Relaxed structures from a DFT study of these cases:
- rutile TiO2 with 1 In for Ti and 1 Ta for Ti in 8 formula units; lowest arrangement found, stress-free
- anatase TiO2 with 1 In for Ti and 1 Ta for Ti in 8 formula units; lowest arrangement found, stress-free
- α-PbO2-type TiO2 with 1 In for Ti and 1 Ta for Ti in 8 formula units; lowest arrangement found, stress-free

They can include metastable forms, forms that only their symmetry keeps from distorting, and reference structures, such as a clean host or a free molecule. Many lattices were held, and may come from another functional. Learned potentials proposed many of the starting structures, and made any amorphous part.

A crystal, started in the rutile structure (InTaTi6O16), loosely relaxed in PBEsol with the lattice free:
{"group": "Cm", "cell": {"a": 13.693, "b": 6.569, "c": 6.608, "beta": 118.73}, "sites": [["In", "2a", 0.3622, 0, 0.8715], ["O", "2a", 0.1055, 0.5, 0.4196], ["O", "2a", 0.1069, 0.5, 0.8082], ["O", "2a", 0.1116, 0, 0.9253], ["O", "2a", 0.112, 0, 0.3186], ["O", "2a", 0.3577, 0, 0.5503], ["O", "2a", 0.358, 0, 0.1828], ["O", "2a", 0.3592, 0.5, 0.6764], ["O", "2a", 0.3599, 0.5, 0.0625], ["O", "4b", 0.2228, 0.2071, 0.731], ["O", "4b", 0.236, 0.3061, 0.2434], ["O", "4b", 0.4799, 0.3043, 0.4887], ["O", "4b", 0.4994, 0.2085, 0.0077], ["Ta", "2a", 0.1045, 0, 0.622], ["Ti", "2a", 0.1079, 0.5, 0.0909], ["Ti", "2a", 0.2282, 0.5, 0.7136], ["Ti", "2a", 0.2332, 0, 0.2539], ["Ti", "2a", 0.3504, 0.5, 0.3433], ["Ti", "2a", 0.4784, 0.5, 0.9881], ["Ti", "2a", 0.4797, 0, 0.4776]]}

A crystal, started in the rutile structure (1 In, 16 O, 1 Ta and 6 Ti atoms), relaxed in PBEsol with the lattice free:
24
Lattice="4.6367 4.636 0.0031 4.6955 -4.6948 -0.0036 -4.6658 0.0251 -5.9954" pbc="T T T"
Ti -0.113 0.08 -5.9
O -1.37 -1.362 -5.824
O 1.356 1.358 -5.829
Ti 2.22 -2.218 -4.592
O 0.899 -0.909 -4.476
O -0.92 0.91 -4.45
O 3.741 0.889 -4.516
Ti 2.375 2.211 -4.499
O 0.886 3.743 -4.538
O 1.408 -3.285 -3.165
O 3.282 -1.409 -3.169
Ta 4.715 -0.075 -3.008
Ti -0.105 0.001 -2.98
O 1.419 1.417 -2.966
O 3.212 3.215 -2.959
O 3.832 -3.837 -1.497
In 2.355 -2.348 -1.494
O 5.577 -0.954 -1.495
O 0.861 -0.869 -1.506
O 3.754 0.871 -1.497
Ti 2.263 2.292 -1.531
Ti 4.663 4.556 -0.057
O 1.415 1.423 -0.026
O 3.213 3.222 -0.024

A crystal, started in the rutile structure (1 In, 16 O, 1 Ta and 6 Ti atoms), relaxed in r2SCAN+rVV10 with the lattice free:
24
Lattice="4.6259 4.6256 0.0011 4.6766 -4.6764 -0.0037 -4.6496 0.0224 -6.014" pbc="T T T"
O -1.369 -1.365 -5.852
Ti -0.094 0.068 -5.917
O 1.352 1.354 -5.853
Ti 2.23 -2.237 -4.604
O 0.898 -0.911 -4.489
O -0.923 0.909 -4.469
O 3.725 0.888 -4.532
Ti 2.358 2.234 -4.517
O 0.887 3.725 -4.546
O 1.396 -3.276 -3.17
O 3.265 -1.406 -3.171
Ta 4.684 -0.067 -3.022
Ti -0.068 0.023 -2.99
O 1.41 1.41 -2.975
O 3.204 3.205 -2.973
O 3.811 -3.822 -1.504
In 2.336 -2.344 -1.499
O 0.855 -0.868 -1.508
O 5.557 -0.946 -1.504
O 3.739 0.873 -1.501
Ti 2.284 2.31 -1.539
Ti 0.031 -0.053 -0.063
O 1.405 1.413 -0.026
O 3.202 3.211 -0.025

A crystal, started in the rutile structure (InTaTi6O16), relaxed in LDA with the lattice free:
{"group": "Cm", "cell": {"a": 13.59, "b": 6.507, "c": 6.556, "beta": 118.81}, "sites": [["In", "2a", 0.3742, 0.5, 0.3759], ["O", "2a", 0.1198, 0, 0.9242], ["O", "2a", 0.1212, 0, 0.32], ["O", "2a", 0.1256, 0.5, 0.434], ["O", "2a", 0.1269, 0.5, 0.8259], ["O", "2a", 0.3726, 0.5, 0.6901], ["O", "2a", 0.3737, 0.5, 0.06], ["O", "2a", 0.3739, 0, 0.5703], ["O", "2a", 0.375, 0, 0.1819], ["O", "4b", 0.0125, 0.2068, 0.5151], ["O", "4b", 0.2347, 0.298, 0.2366], ["O", "4b", 0.2512, 0.1942, 0.7539], ["O", "4b", 0.496, 0.1948, 0.9983], ["Ta", "2a", 0.2473, 0, 0.242], ["Ti", "2a", 0.006, 0.5, 0.5229], ["Ti", "2a", 0.1154, 0.5, 0.1358], ["Ti", "2a", 0.1234, 0, 0.6151], ["Ti", "2a", 0.2488, 0.5, 0.7584], ["Ti", "2a", 0.3705, 0, 0.8747], ["Ti", "2a", 0.4931, 0.5, 0.9883]]}

A crystal, started in the columbite structure (1 In, 16 O, 1 Ta and 6 Ti atoms), loosely relaxed in PBEsol with the lattice free:
24
Lattice="-0.0043 0.0032 4.9475 4.6307 5.6082 -0.0004 -4.6007 5.5834 0.0075" pbc="T T T"
O 3.687 5.041 0.328
O -1.279 2.163 0.389
O -1.07 4.918 0.416
O -1.209 7.648 0.4
Ta -0.009 0.989 1.223
Ti -2.268 3.801 1.244
In 2.314 3.793 1.247
Ti 0.035 6.552 1.296
O 1.249 2.091 2.123
O -3.556 4.927 2.066
O 0.934 5.046 2.149
O 1.26 7.746 2.096
O 3.536 6.268 2.849
O -1.279 3.458 2.852
O -1.077 6.285 2.884
O -1.157 9.022 3.036
Ti -0.025 4.595 3.712
Ti 2.224 7.42 3.704
Ti 0.053 10.174 3.72
Ti -2.223 7.407 3.764
O 1.172 3.438 4.421
O -3.511 6.269 4.551
O 1.073 6.271 4.593
O 1.296 9.046 4.551

A crystal, started in the columbite structure (InTaTi6O16), loosely relaxed in PBEsol with the lattice free:
{"group": "C2", "cell": {"a": 9.237, "b": 11.182, "c": 4.946, "beta": 90.6}, "sites": [["In", "2b", 0, 0.5886, 0.5], ["O", "4c", 0.1114, 0.0554, 0.8297], ["O", "4c", 0.1128, 0.9388, 0.3286], ["O", "4c", 0.1179, 0.4321, 0.3308], ["O", "4c", 0.1218, 0.5535, 0.8612], ["O", "4c", 0.1332, 0.8068, 0.8229], ["O", "4c", 0.1337, 0.1867, 0.3287], ["O", "4c", 0.1343, 0.3058, 0.8279], ["O", "4c", 0.1492, 0.6982, 0.316], ["Ta", "2a", 0, 0.408, 0], ["Ti", "2a", 0, 0.9083, 0], ["Ti", "2b", 0, 0.088, 0.5], ["Ti", "4c", 0.2395, 0.8327, 0.4979], ["Ti", "4c", 0.2437, 0.1584, 0.9982]]}

A crystal, started in the columbite structure (InTaTi6O16), loosely relaxed in PBEsol with the lattice free:
{"group": "C2", "cell": {"a": 9.222, "b": 11.172, "c": 4.956, "beta": 90.52}, "sites": [["In", "2a", 0, 0.9122, 0], ["O", "4c", 0.1124, 0.5562, 0.8294], ["O", "4c", 0.1133, 0.44, 0.3323], ["O", "4c", 0.1177, 0.0649, 0.825], ["O", "4c", 0.1215, 0.9416, 0.3618], ["O", "4c", 0.1323, 0.1866, 0.3266], ["O", "4c", 0.1337, 0.6896, 0.3249], ["O", "4c", 0.1363, 0.3066, 0.831], ["O", "4c", 0.1477, 0.7976, 0.8195], ["Ta", "2a", 0, 0.4102, 0], ["Ti", "2b", 0, 0.0886, 0.5], ["Ti", "2b", 0, 0.5925, 0.5], ["Ti", "4c", 0.2447, 0.8335, 0.5038], ["Ti", "4c", 0.2487, 0.1607, 0.0077]]}

A crystal, started in the columbite structure (1 In, 16 O, 1 Ta and 6 Ti atoms), loosely relaxed in PBEsol with the lattice free:
24
Lattice="0.0131 -0.0001 4.9518 4.6239 5.6014 0.0119 -4.598 5.5799 -0.0122" pbc="T T T"
O -1.338 7.908 0.329
O -1.197 2.191 0.419
O -1.064 4.909 0.373
O 3.593 5.012 0.375
Ti 0.125 1.039 1.218
Ti 2.356 3.85 1.193
Ti -2.287 3.872 1.256
In -0.011 6.619 1.256
O 1.273 2.188 2.067
O 1.111 4.921 2.114
O -3.529 5.005 2.07
O 1.39 7.905 2.123
O -1.187 9.118 2.832
O -1.199 3.527 2.874
O 3.641 6.3 2.878
O -1.093 6.283 3.045
Ti 0.054 4.647 3.702
Ti -2.272 7.477 3.714
Ta 2.397 7.486 3.727
Ti 0.018 10.225 3.71
O 1.147 6.272 4.436
O -3.528 6.308 4.549
O 1.255 3.561 4.56
O 1.3 9.106 4.58

A crystal, started in the columbite structure (InTaTi6O16), relaxed in PBEsol with the lattice free:
{"group": "C2", "cell": {"a": 9.22, "b": 11.159, "c": 4.955, "beta": 90.62}, "sites": [["In", "2a", 0, 0.4121, 0], ["O", "4c", 0.1102, 0.944, 0.3311], ["O", "4c", 0.1157, 0.0594, 0.8302], ["O", "4c", 0.1165, 0.5672, 0.8263], ["O", "4c", 0.1225, 0.4449, 0.3602], ["O", "4c", 0.1313, 0.6902, 0.3317], ["O", "4c", 0.134, 0.811, 0.8354], ["O", "4c", 0.136, 0.1942, 0.3197], ["O", "4c", 0.1487, 0.3005, 0.8121], ["Ta", "2b", 0, 0.0922, 0.5], ["Ti", "2a", 0, 0.9093, 0], ["Ti", "2b", 0, 0.5888, 0.5], ["Ti", "4c", 0.2424, 0.6664, 0.013], ["Ti", "4c", 0.249, 0.8394, 0.5001]]}

A crystal, started in the columbite structure (InTaTi6O16), loosely relaxed in r2SCAN+rVV10 with the lattice free:
{"group": "C2", "cell": {"a": 9.211, "b": 11.15, "c": 4.959, "beta": 90.65}, "sites": [["In", "2a", 0, 0.4113, 0], ["O", "4c", 0.1105, 0.9445, 0.3309], ["O", "4c", 0.1159, 0.0592, 0.8293], ["O", "4c", 0.1168, 0.5663, 0.8268], ["O", "4c", 0.1227, 0.4451, 0.3585], ["O", "4c", 0.1306, 0.6906, 0.3319], ["O", "4c", 0.1339, 0.8108, 0.8357], ["O", "4c", 0.1356, 0.1946, 0.3186], ["O", "4c", 0.148, 0.3001, 0.8103], ["Ta", "2b", 0, 0.093, 0.5], ["Ti", "2a", 0, 0.9097, 0], ["Ti", "2b", 0, 0.5882, 0.5], ["Ti", "4c", 0.2418, 0.6663, 0.0129], ["Ti", "4c", 0.2489, 0.8397, 0.5]]}

A crystal, started in the columbite structure (InTaTi6O16), loosely relaxed in LDA with the lattice free:
{"group": "C2", "cell": {"a": 9.15, "b": 11.043, "c": 4.918, "beta": 90.73}, "sites": [["In", "2a", 0, 0.4114, 0], ["O", "4c", 0.1103, 0.9444, 0.3318], ["O", "4c", 0.1156, 0.0586, 0.831], ["O", "4c", 0.1163, 0.5666, 0.8265], ["O", "4c", 0.1225, 0.4455, 0.3597], ["O", "4c", 0.1312, 0.691, 0.3326], ["O", "4c", 0.1344, 0.8108, 0.8363], ["O", "4c", 0.1369, 0.1948, 0.3175], ["O", "4c", 0.1474, 0.2997, 0.8099], ["Ta", "2b", 0, 0.0934, 0.5], ["Ti", "2a", 0, 0.9103, 0], ["Ti", "2b", 0, 0.588, 0.5], ["Ti", "4c", 0.2419, 0.6666, 0.0136], ["Ti", "4c", 0.2483, 0.8389, 0.5012]]}
